Relaxed point defects in Bi25VO40 (C2)

Each is one defect in a periodic cell, named by the atoms that it adds and removes. Nearby atoms may have rearranged, and its site needn't be the most stable one. Unless it was free, the lattice is the bulk crystal's, which may come from another functional.

One Bi vacancy (Bi49O80V2, net moment 1 μB), relaxed in r2SCAN:
131
Lattice="0 10.2796 0 -0.0031 20.5592 -14.5606 -14.5911 20.5592 -0.0108" pbc="T T T"
O -2.345 32.595 -14.544
Bi -7.24 35.923 -14.538
O -11.753 43.207 -14.518
O -9.188 35.105 -14.391
O -4.491 30.818 -13.741
O -11.982 46.282 -13.713
Bi -3.685 25.598 -13.535
Bi -5.948 28.933 -13.451
Bi -10.922 41.378 -13.535
Bi -13.281 44.272 -13.351
Bi -5.883 32.632 -13.239
Bi -13.446 37.746 -13.085
O -7.481 37.422 -13.05
O -9.315 32.273 -12.771
O -1.852 26.993 -12.702
O -1.737 24.314 -12.63
O -9.176 39.857 -12.641
O -14.523 42.496 -12.578
Bi -2.087 22.257 -12.395
Bi -9.761 37.868 -12.417
Bi -2.221 28.98 -12.29
Bi -9.532 34.239 -12.091
O -4.758 28.283 -11.875
O -4.526 33.341 -11.854
O -7.33 34.156 -11.935
O -11.901 38.538 -11.939
O -0.055 18.696 -11.802
O -6.446 30.872 -11.812
O -12.022 43.792 -11.769
O -13.828 36.166 -11.725
Bi -13.636 41.045 -11.09
Bi -6.279 25.521 -10.943
Bi -1.151 25.562 -10.927
Bi -8.297 30.682 -10.924
O -7.333 28.833 -10.171
O -14.582 44.358 -10.066
O -2.733 18.077 -9.994
O -0.811 20.757 -9.986
O -8.11 25.827 -9.999
O -9.907 33.483 -9.982
O -10.034 28.269 -9.894
Bi -5.089 29.067 -9.886
O -2.676 23.211 -9.834
Bi -12.418 34.262 -9.76
Bi -4.68 22.468 -9.629
Bi -12.079 37.929 -9.524
O -5.501 24.367 -9.287
O -5.395 27.154 -9.067
O -12.742 39.847 -9.13
O -12.69 32.34 -8.998
O -7.324 31.841 -8.766
O -0.044 16.485 -8.669
Bi -1.099 22.493 -8.683
Bi -8.429 27.586 -8.745
Bi -1.53 18.816 -8.486
Bi -11.02 31.135 -8.409
Bi -8.775 34.173 -8.393
Bi -3.671 26.06 -8.329
O -2.777 20.555 -8.11
O -10.055 25.629 -8.087
V -0.023 15.495 -7.266
O -2.922 17.549 -7.252
O -5.84 19.677 -7.302
V -7.27 20.627 -7.325
O -4.368 22.704 -7.31
O -11.666 27.764 -7.305
O -8.642 29.865 -7.268
O -10.217 32.933 -7.26
O -13.2 35.068 -7.257
O -1.421 14.491 -7.237
O -4.55 25.7 -6.467
O -11.816 30.773 -6.504
Bi -3.702 20.908 -6.271
Bi -13.12 29.045 -6.283
Bi -10.922 25.997 -6.227
Bi -5.771 23.907 -6.144
O -7.29 21.675 -5.964
O -0.034 16.493 -5.872
Bi -6.21 17.323 -5.807
Bi -13.429 32.719 -5.805
O -9.216 27.159 -5.565
O -1.927 11.686 -5.509
O -9.067 24.368 -5.351
O -1.846 19.243 -5.321
Bi -2.543 17.295 -5.081
Bi -9.778 22.441 -5.137
Bi -2.18 13.617 -4.763
Bi -9.426 29.102 -4.838
O -4.582 17.976 -4.67
O -4.608 23.187 -4.581
O -12.04 28.318 -4.639
O -13.769 30.934 -4.586
O -11.82 33.362 -4.649
O -6.514 15.615 -4.513
O -7.323 18.577 -4.387
O 0 13.326 -4.342
Bi -1.034 10.076 -3.68
Bi -13.533 25.501 -3.596
Bi -8.347 25.568 -3.571
Bi -6.121 20.438 -3.523
O -0.096 8.243 -2.975
O -9.96 18.149 -2.818
O -8.055 20.783 -2.789
O -0.822 5.159 -2.739
O -2.578 12.936 -2.707
O -2.828 17.84 -2.596
O -7.288 23.912 -2.59
Bi -12.474 28.972 -2.645
O -10.016 23.124 -2.545
Bi -4.987 13.545 -2.346
Bi -4.9 17.205 -2.247
Bi -12.004 22.387 -2.147
O -5.398 11.58 -1.902
O -5.527 19.148 -1.905
O -12.818 24.303 -1.935
O -12.741 27.056 -1.913
O -7.588 16.65 -1.626
Bi -1.208 7.101 -1.352
Bi -8.438 22.378 -1.399
Bi -1.294 13.673 -1.235
Bi -8.753 18.668 -1.211
O -14.194 31.336 -1.245
Bi -3.326 10.319 -0.906
Bi -10.946 25.881 -0.936
O -10.055 20.596 -0.847
O -2.563 5.034 -0.736
O -13.544 20.108 -0.585
O -4.78 6.8 -0.028
O -2.112 8.742 -0.002
O -4.878 13.743 -0.026
O -10.235 17.534 -0.033
